Relaxed surfaces of Sn4Mg5Sb6CaK2O30 (P3)

Miller indices refer to the conventional cell with roughly a = 5.3 Å, c = 24.7 Å. A slab's termination, or an adsorbate's site, needn't be the most stable one. Unless it was free, the lattice is the bulk crystal's, which may come from another functional.

A (0001) slab (1 Ca, 2 K, 5 Mg, 30 O, 6 Sb and 4 Sn atoms), relaxed in r2SCAN+rVV10 with the first 30 atoms held:
48
Lattice="5.2683 0 0 -2.6341 4.5624 0 0 0 39.473" pbc="T T F"
Mg 0 3.042 12.616
O 1.857 0.064 13.78
O 4.284 1.576 13.78
O 1.761 2.922 13.78
Sn 0 0 14.544
Sb 2.634 1.521 14.898
O 3.651 0.13 15.957
O 0.922 1.336 15.957
O 3.33 3.096 15.957
Mg 0 3.042 16.76
Mg 0 0 17.473
O -0.793 1.686 18.286
O 1.571 3.032 18.286
O -0.777 4.407 18.286
Sn 2.634 1.521 19.132
Sn 0 3.042 19.727
O 3.413 0.156 20.572
O 1.062 1.529 20.572
O 3.427 2.878 20.572
Mg 0 0 21.383
Mg 2.634 1.521 22.095
O -0.713 1.473 22.911
O 1.715 3.209 22.911
O -1.002 4.443 22.911
Sb 0 3.042 23.988
Sn 0 0 24.3
O 0.779 1.633 25.139
O -1.609 3.071 25.139
O 0.83 4.42 25.139
Ca 2.634 1.521 26.569
K 0 3.042 7.927
O 1.59 0.307 9.245
O 4.208 1.223 9.245
O 2.105 3.032 9.245
Sb 0 0 10.364
Sb 2.634 1.521 10.406
O 3.556 0.043 11.428
O 0.894 1.462 11.428
O 3.453 3.058 11.428
O -0.708 1.515 27.973
O 1.676 3.192 27.973
O -0.968 4.418 27.973
Sb 0 0 29.07
Sb 0 3.042 29.054
O 0.555 1.524 30.201
O -1.592 3.319 30.201
O 1.036 4.281 30.201
K 2.634 1.521 31.555

A (0001) slab (2 Ca, 4 K, 10 Mg, 60 O, 12 Sb and 8 Sn atoms), relaxed in r2SCAN+rVV10 with the first 53 atoms held:
96
Lattice="5.2683 0 0 -2.6341 4.5624 0 0 0 64.2381" pbc="T T F"
Sn 2.634 1.521 19.132
Sn 0 3.042 19.727
O 3.413 0.156 20.572
O 1.062 1.529 20.572
O 3.427 2.878 20.572
Mg 0 0 21.383
Mg 2.634 1.521 22.095
O -0.713 1.473 22.911
O 1.715 3.209 22.911
O -1.002 4.443 22.911
Sb 0 3.042 23.988
Sn 0 0 24.3
O 0.779 1.633 25.139
O -1.609 3.071 25.139
O 0.83 4.42 25.139
Ca 2.634 1.521 26.569
O -0.707 1.505 27.968
O 1.684 3.198 27.968
O -0.978 4.422 27.968
Sb 0 3.042 29.024
Sb 0 0 29.095
O 0.564 1.538 30.204
O -1.584 3.305 30.204
O 1.02 4.282 30.204
K 2.634 1.521 31.693
K 0 3.042 32.545
O 1.609 0.302 34.02
O 4.202 1.243 34.02
O 2.091 3.018 34.02
Sb 0 0 35.114
Sb 2.634 1.521 35.214
O 3.564 0.037 36.207
O 0.884 1.457 36.207
O 3.454 3.068 36.207
Mg 0 3.042 37.381
O 1.857 0.064 38.546
O 4.284 1.576 38.546
O 1.761 2.922 38.546
Sn 0 0 39.309
Sb 2.634 1.521 39.664
O 3.651 0.13 40.722
O 0.922 1.336 40.722
O 3.33 3.096 40.722
Mg 0 3.042 41.525
Mg 0 0 42.238
O -0.793 1.686 43.051
O 1.571 3.032 43.051
O -0.777 4.407 43.051
Sn 2.634 1.521 43.897
Sn 0 3.042 44.492
O 3.413 0.156 45.337
O 1.062 1.529 45.337
O 3.427 2.878 45.337
K 0 3.042 7.916
O 1.589 0.308 9.233
O 4.207 1.222 9.233
O 2.107 3.033 9.233
Sb 0 0 10.354
Sb 2.634 1.521 10.394
O 3.554 0.043 11.417
O 0.894 1.463 11.417
O 3.454 3.057 11.417
Mg 0 3.042 12.604
O 1.853 0.066 13.775
O 4.284 1.572 13.775
O 1.765 2.925 13.775
Sn 0 0 14.546
Sb 2.634 1.521 14.887
O 3.649 0.135 15.95
O 0.926 1.335 15.95
O 3.327 3.093 15.95
Mg 0 3.042 16.754
Mg 0 0 17.476
O -0.795 1.687 18.287
O 1.57 3.031 18.287
O -0.776 4.407 18.287
Mg 0 0 46.149
Mg 2.634 1.521 46.867
O -0.71 1.476 47.682
O 1.711 3.21 47.682
O -1.001 4.439 47.682
Sb 0 3.042 48.761
Sn 0 0 49.066
O 0.777 1.633 49.906
O -1.609 3.073 49.906
O 0.831 4.419 49.906
Ca 2.634 1.521 51.337
O -0.708 1.515 52.741
O 1.676 3.191 52.741
O -0.968 4.418 52.741
Sb 0 0 53.838
Sb 0 3.042 53.823
O 0.555 1.524 54.969
O -1.591 3.32 54.969
O 1.037 4.281 54.969
K 2.634 1.521 56.322
